Relaxed crystal structures

NaLiMg4Ga2Te8 (P-42m), relaxed in r2SCAN+rVV10:
{"group": "P-42m", "cell": {"a": 6.57, "c": 12.097}, "sites": [["Ga", "1a", 0, 0, 0], ["Ga", "1b", 0.5, 0.5, 0.5], ["Li", "1c", 0, 0, 0.5], ["Na", "1d", 0.5, 0.5, 0], ["Mg", "4m", 0, 0.5, 0.254], ["Te", "4n", 0.2274, 0.2274, 0.1278], ["Te", "4n", 0.7369, 0.7369, 0.6184]]}

NaLiMgSiTe4 (I-4), relaxed in r2SCAN+rVV10:
{"group": "I-4", "cell": {"a": 6.997, "c": 10.274}, "sites": [["Si", "2a", 0, 0, 0], ["Na", "2b", 0, 0, 0.5], ["Mg", "2c", 0, 0.5, 0.25], ["Li", "2d", 0, 0.5, 0.75], ["Te", "8g", 0.2142, 0.2109, 0.1334]]}

NaLiMg4GaAlTe8 (P-42m), relaxed in r2SCAN+rVV10:
{"group": "P-42m", "cell": {"a": 6.564, "c": 12.123}, "sites": [["Al", "1a", 0, 0, 0], ["Ga", "1b", 0.5, 0.5, 0.5], ["Li", "1c", 0, 0, 0.5], ["Na", "1d", 0.5, 0.5, 0], ["Mg", "4m", 0, 0.5, 0.2542], ["Te", "4n", 0.227, 0.227, 0.1276], ["Te", "4n", 0.7372, 0.7372, 0.6182]]}

NaLi2Mg6Ga3Te12 (I-42m), relaxed in r2SCAN+rVV10:
{"group": "I-42m", "cell": {"a": 6.513, "c": 36.546}, "sites": [["Ga", "2a", 0, 0, 0], ["Ga", "4e", 0, 0, 0.332], ["Na", "2b", 0, 0, 0.5], ["Li", "4e", 0, 0, 0.167], ["Mg", "4d", 0, 0.5, 0.25], ["Mg", "8h", 0, 0.5, 0.0852], ["Te", "8i", 0.2278, 0.2278, 0.0428], ["Te", "8i", 0.2369, 0.2369, 0.3719], ["Te", "8i", 0.2397, 0.2397, 0.7071]]}

NaMg2GaTe4 (Pmn21), relaxed in r2SCAN+rVV10:
{"group": "Pmn2_1", "cell": {"a": 9.495, "b": 7.686, "c": 7.398}, "sites": [["Mg", "4b", 0.2542, 0.3294, 0.997], ["Na", "2a", 0, 0.8412, 0.9883], ["Ga", "2a", 0, 0.1804, 0.4982], ["Te", "4b", 0.2269, 0.3291, 0.3733], ["Te", "2a", 0, 0.2119, 0.8514], ["Te", "2a", 0, 0.8514, 0.4009]]}

NaLi2Mg6Ga3Te12 (Pmn21), relaxed in r2SCAN+rVV10:
{"group": "Pmn2_1", "cell": {"a": 27.529, "b": 7.683, "c": 7.326}, "sites": [["Mg", "4b", 0.0875, 0.323, 0.998], ["Mg", "4b", 0.2492, 0.3287, 1.0008], ["Mg", "4b", 0.4154, 0.3332, 0.9959], ["Na", "2a", 0, 0.8335, 0.9822], ["Li", "4b", 0.3352, 0.8455, 0.9956], ["Ga", "2a", 0, 0.1759, 0.499], ["Ga", "4b", 0.3282, 0.1759, 0.4981], ["Te", "4b", 0.0802, 0.3208, 0.3782], ["Te", "4b", 0.2485, 0.3257, 0.3832], ["Te", "4b", 0.4051, 0.3358, 0.3754], ["Te", "2a", 0, 0.2068, 0.8549], ["Te", "4b", 0.3324, 0.1763, 0.8564], ["Te", "2a", 0, 0.847, 0.3994], ["Te", "4b", 0.3313, 0.8565, 0.3725]]}

NaLi2Mg6Ga3Te12 (P1), relaxed in r2SCAN+rVV10:
{"group": "P1", "cell": {"a": 7.669, "b": 7.614, "c": 15.021, "alpha": 90.52, "beta": 90.2, "gamma": 119.87}, "sites": [["Na", "1a", 0.3437, 0.3597, 0.0076], ["Te", "1a", 0.0166, -0.0063, 0.1197], ["Te", "1a", 0.3342, 0.673, 0.1537], ["Te", "1a", 0.6548, 0.3152, 0.1301], ["Ga", "1a", 0.331, 0.0152, 0.2005], ["Mg", "1a", -0.0151, 0.3046, 0.2055], ["Mg", "1a", 0.6943, 0.672, 0.2077], ["Te", "1a", 0.3065, 0.0167, 0.3737], ["Te", "1a", 0.0058, 0.3158, 0.3891], ["Te", "1a", 0.7117, 0.7199, 0.3885], ["Mg", "1a", 0.3441, 0.677, 0.3533], ["Mg", "1a", 0.6703, 0.3493, 0.4208], ["Li", "1a", 0.3187, -0.0182, 0.5668], ["Mg", "1a", -0.0007, 0.314, 0.578], ["Li", "1a", 0.6617, 0.6612, 0.57], ["Te", "1a", -0.0051, -0.0268, 0.6314], ["Te", "1a", 0.3372, 0.6647, 0.6252], ["Te", "1a", 0.6528, 0.3176, 0.6137], ["Ga", "1a", 0.0089, 0.0027, 0.8001], ["Ga", "1a", 0.3374, 0.668, 0.7951], ["Mg", "1a", 0.6606, 0.3333, 0.7962], ["Te", "1a", 0.3192, -0.0174, 0.873], ["Te", "1a", 0.021, 0.3393, 0.8681], ["Te", "1a", 0.6667, 0.6883, 0.871]]}
